Relaxed crystal structures

TlAcO3 (P21/m), relaxed in r2SCAN:
{"group": "P2_1/m", "cell": {"a": 5.971, "b": 4.131, "c": 8.139, "beta": 103.44}, "sites": [["Tl", "2e", 0.1074, 0.25, 0.1626], ["Ac", "2e", 0.2852, 0.25, 0.6255], ["O", "2e", 0.0864, 0.25, 0.8955], ["O", "2e", 0.4392, 0.25, 0.3428], ["O", "2e", 0.9516, 0.25, 0.3771]]}

AcOF (F-43m), relaxed in r2SCAN:
{"group": "F-43m", "cell": {"a": 5.954}, "sites": [["Ac", "4a", 0, 0, 0], ["O", "4c", 0.25, 0.25, 0.25], ["F", "4d", 0.75, 0.75, 0.75]]}

AcHO (F-43m), relaxed in r2SCAN:
{"group": "F-43m", "cell": {"a": 5.903}, "sites": [["Ac", "4a", 0, 0, 0], ["O", "4c", 0.25, 0.25, 0.25], ["H", "4d", 0.75, 0.75, 0.75]]}

AcPaO4 (I41/amd), relaxed in r2SCAN:
{"group": "I4_1/amd", "origin": 1, "cell": {"a": 5.682, "c": 10.974}, "sites": [["Ac", "4a", 0, 0, 0], ["Pa", "4b", 0, 0, 0.5], ["O", "16f", 0.2814, 0.25, 0.125]]}

AcBiO4 (I41/amd), relaxed in r2SCAN:
{"group": "I4_1/amd", "origin": 1, "cell": {"a": 5.718, "c": 10.905}, "sites": [["Ac", "4a", 0, 0, 0], ["Bi", "4b", 0, 0, 0.5], ["O", "16f", 0.2832, 0.25, 0.125]]}

AcPaO4 (R-3m), relaxed in r2SCAN:
{"group": "R-3m", "cell": {"a": 3.994, "c": 19.422}, "sites": [["Ac", "3a", 0, 0, 0], ["Pa", "3b", 0, 0, 0.5], ["O", "6c", 0, 0, 0.1363], ["O", "6c", 0, 0, 0.3883]]}

Ac2Pt2O7 (Fd-3m), relaxed in r2SCAN:
{"group": "Fd-3m", "origin": 2, "cell": {"a": 10.749}, "sites": [["Pt", "16c", 0, 0, 0], ["Ac", "16d", 0.5, 0.5, 0.5], ["O", "48f", 0.327, 0.125, 0.125], ["O", "8b", 0.375, 0.375, 0.375]]}

Ac2O2S (P-3m1), relaxed in r2SCAN:
{"group": "P-3m1", "cell": {"a": 4.212, "c": 7.204}, "sites": [["Ac", "2d", "1/3", "2/3", 0.2795], ["O", "2d", "1/3", "2/3", 0.627], ["S", "1a", 0, 0, 0]]}

AcHO (R-3m), relaxed in r2SCAN:
{"group": "R-3m", "cell": {"a": 4.201, "c": 20.871}, "sites": [["Ac", "6c", 0, 0, 0.2424], ["O", "6c", 0, 0, 0.1217], ["H", "6c", 0, 0, 0.3709]]}

AcHO (Pnma), relaxed in r2SCAN:
{"group": "Pnma", "cell": {"a": 6.643, "b": 4.065, "c": 7.376}, "sites": [["Ac", "4c", 0.2229, 0.25, 0.1015], ["O", "4c", 0.3498, 0.25, 0.4218], ["H", "4c", 0.9732, 0.25, 0.6716]]}

AcHO (P4/nmm), relaxed in r2SCAN:
{"group": "P4/nmm", "origin": 2, "cell": {"a": 4.139, "c": 6.34}, "sites": [["Ac", "2c", 0.25, 0.25, 0.2053], ["O", "2a", 0.75, 0.25, 0], ["H", "2c", 0.25, 0.25, 0.6246]]}
